Relaxed surfaces of LiAlTe2 (Pna21)

Miller indices refer to the conventional cell with roughly a = 7.5 Å, b = 9.0 Å, c = 7.2 Å. A slab's termination, or an adsorbate's site, needn't be the most stable one. Unless it was free, the lattice is the bulk crystal's, which may come from another functional.

A (010) slab (8 Al, 8 Li and 16 Te atoms), relaxed in r2SCAN:
32
Lattice="7.1878 0 0 0 7.4905 0 0 0 30.174" pbc="T T F"
Te 6.467 6.887 6.833
Te 2.607 4.159 7.23
Li 3.871 6.623 7.541
Al 0.181 4.815 7.818
Li 7.14 0.564 9.249
Te 6.204 3.163 9.423
Al 3.549 3.218 9.473
Te 2.751 0.699 9.562
Te 2.717 4.45 11.638
Al 3.588 6.938 11.712
Te 6.226 6.979 11.727
Li 7.118 4.356 11.785
Te 2.623 0.483 13.912
Al 7.175 0.503 13.949
Li 3.555 3.073 13.926
Te 6.324 2.993 14.078
Te 6.324 6.738 16.096
Al 7.175 4.248 16.225
Li 3.555 6.818 16.248
Te 2.623 4.228 16.262
Li 7.118 0.611 18.389
Te 6.226 3.234 18.447
Te 2.717 0.705 18.536
Al 3.588 3.193 18.462
Te 2.751 4.444 20.612
Al 3.549 6.964 20.701
Te 6.204 6.908 20.751
Li 7.14 4.309 20.925
Al 0.181 1.07 22.356
Li 3.871 2.878 22.633
Te 2.607 0.414 22.944
Te 6.467 3.142 23.341

A (010) slab (8 Al, 8 Li and 16 Te atoms), relaxed in r2SCAN:
32
Lattice="7.1878 0 0 0 7.4905 0 0 0 30.1176" pbc="T T F"
Te 2.635 0.215 6.808
Te 6.443 3.071 7.226
Li 3.7 2.59 7.525
Al 0.441 0.829 7.751
Li 3.465 6.889 9.293
Al 7.186 4.297 9.418
Te 6.29 6.79 9.359
Te 2.641 4.24 9.491
Te 6.216 3.252 11.624
Te 2.744 0.693 11.736
Li 7.143 0.652 11.695
Al 3.576 3.196 11.701
Te 2.733 4.441 13.853
Al 3.561 6.938 13.904
Li 7.149 4.402 13.962
Te 6.196 6.99 14.016
Te 2.602 0.501 16.102
Al 7.155 0.553 16.214
Li 3.556 3.088 16.156
Te 6.327 3.05 16.265
Al 7.17 4.295 18.417
Li 3.549 6.838 18.423
Te 6.338 6.797 18.381
Te 2.622 4.238 18.494
Te 6.235 3.251 20.627
Al 3.592 3.193 20.7
Li 7.059 0.602 20.825
Te 2.696 0.7 20.759
Al 4.035 6.661 22.367
Li 0.106 4.9 22.593
Te 2.849 4.42 22.892
Te 6.229 7.275 23.309

A (100) slab (8 Al, 8 Li and 16 Te atoms), relaxed in r2SCAN:
32
Lattice="7.1878 0 0 0 8.996 0 0 0 26.8943" pbc="T T F"
Te 6.614 3.297 6.875
Te 6.25 7.956 7.274
Li 4.033 3.425 7.469
Al 3.849 7.951 8.039
Te 2.593 1.145 8.215
Al 7.07 1.274 8.308
Li 7.029 5.481 8.429
Te 2.705 5.707 8.558
Li 3.538 1.117 10.875
Te 6.325 1.168 10.862
Te 6.178 5.524 11.086
Al 3.549 5.577 11.075
Al 7.12 3.318 12.127
Te 2.576 3.39 12.101
Li 7.132 7.867 12.207
Te 2.72 7.768 12.254
Te 6.314 3.27 14.64
Li 3.538 3.369 14.687
Al 3.526 7.816 14.767
Te 6.17 7.888 14.793
Te 2.584 1.026 15.808
Al 7.143 1.079 15.819
Li 7.132 5.615 16.019
Te 2.731 5.666 16.032
Te 6.299 1.209 18.337
Li 3.435 0.983 18.466
Al 3.476 5.772 18.586
Te 6.187 5.643 18.679
Al 0.256 3.453 18.855
Li 0.44 7.923 19.425
Te 2.656 3.458 19.62
Te 3.02 7.795 20.019

A (110) slab (16 Al, 16 Li and 32 Te atoms), relaxed in r2SCAN with the first 24 atoms held:
64
Lattice="11.7062 0 0 0 14.3757 0 0 0 25.7726" pbc="T T F"
Te 0.317 4.413 11.443
Te 0.317 11.601 11.443
Li 0.202 7.186 11.487
Li 0.202 14.373 11.487
Te 9.269 0.819 11.917
Li 9.384 3.592 11.872
Te 9.269 8.007 11.917
Li 9.384 10.78 11.872
Li 4.375 7.186 12.886
Li 4.375 14.373 12.886
Te 4.311 4.413 12.991
Te 4.311 11.601 12.991
Al 1.855 3.576 13.409
Al 1.855 10.764 13.409
Te 1.84 0.94 13.495
Te 1.84 8.128 13.495
Te 8.326 4.534 14.255
Al 8.413 7.17 14.256
Te 8.326 11.722 14.255
Al 8.413 14.358 14.256
Te 6.053 0.94 14.861
Al 5.966 3.576 14.86
Te 6.053 8.128 14.861
Al 5.966 10.764 14.86
Te 11.236 4.358 7.212
Te 11.251 11.461 7.192
Te 8.528 0.922 7.643
Li 10.988 14.131 7.587
Te 8.749 8.023 7.674
Al 9.221 3.314 8.286
Al 9.174 10.434 8.258
Te 3.536 11.635 8.326
Te 3.549 4.518 8.352
Te 1.138 8.069 8.872
Te 1.254 0.964 8.99
Al 1.185 3.66 9.102
Al 1.201 10.705 9.148
Al 3.362 6.913 9.22
Al 3.407 13.999 9.23
Te 7.612 11.686 9.847
Te 7.611 4.5 9.872
Al 7.813 7.15 9.925
Al 7.787 14.321 9.966
Te 5.314 0.829 10.393
Te 5.331 8.022 10.396
Li 5.031 3.594 10.499
Li 5.037 10.767 10.511
Te 0.948 4.559 15.639
Te 0.889 11.728 15.617
Al 0.889 0.047 15.832
Li 10.25 3.333 15.829
Al 0.854 7.237 15.832
Li 10.095 10.662 16.046
Te 10.045 0.691 16.158
Te 9.969 7.872 16.211
Li 4.242 6.826 16.747
Li 7.491 6.151 16.879
Li 4.537 13.952 16.94
Te 5.437 4.406 17.241
Li 2.852 10.451 17.236
Te 5.372 11.405 17.228
Li 2.885 3.293 17.311
Te 2.245 0.733 17.844
Te 2.089 7.922 17.906

A (120) slab (12 Al, 12 Li and 24 Te atoms), relaxed in r2SCAN:
48
Lattice="7.1878 0 0 0 17.4745 0 0 0 23.4892" pbc="T T F"
Te 2.63 14.967 6.725
Te 2.876 2.168 6.962
Te 2.664 10.578 7.142
Te 2.919 6.355 7.247
Li 0.312 1.918 7.619
Li 0.24 6.26 7.588
Al 0.493 15.001 7.906
Al 0.307 10.711 8.04
Li 3.358 17.245 8.165
Te 6.186 8.567 8.445
Li 3.406 12.965 8.429
Al 3.494 4.077 8.499
Te 6.262 12.895 8.545
Al 3.493 8.51 8.569
Te 6.263 17.049 8.609
Te 6.185 4.109 8.684
Te 2.567 16.98 10.945
Te 2.608 4.056 11.012
Al 7.176 3.959 11.08
Li 7.094 8.37 11.134
Te 2.688 8.583 11.06
Al 7.123 17.095 11.109
Te 2.713 12.834 11.166
Li 7.112 12.87 11.319
Li 3.518 1.764 12.171
Te 6.307 1.8 12.323
Te 6.282 6.051 12.429
Li 3.5 6.264 12.355
Al 3.582 10.674 12.409
Al 3.529 15.013 12.38
Te 6.202 10.578 12.477
Te 6.161 15.128 12.544
Te 2.591 10.525 14.805
Te 2.668 1.739 14.944
Al 7.087 6.123 14.92
Te 2.669 15.059 14.88
Te 2.592 6.066 15.044
Al 7.088 10.557 14.99
Li 7 1.669 15.06
Li 6.952 14.863 15.324
Al 3.9 3.923 15.45
Al 4.087 17.107 15.584
Li 3.834 8.374 15.901
Li 3.906 12.715 15.871
Te 6.513 8.278 16.242
Te 6.258 4.056 16.347
Te 6.47 12.465 16.527
Te 6.224 17.141 16.764
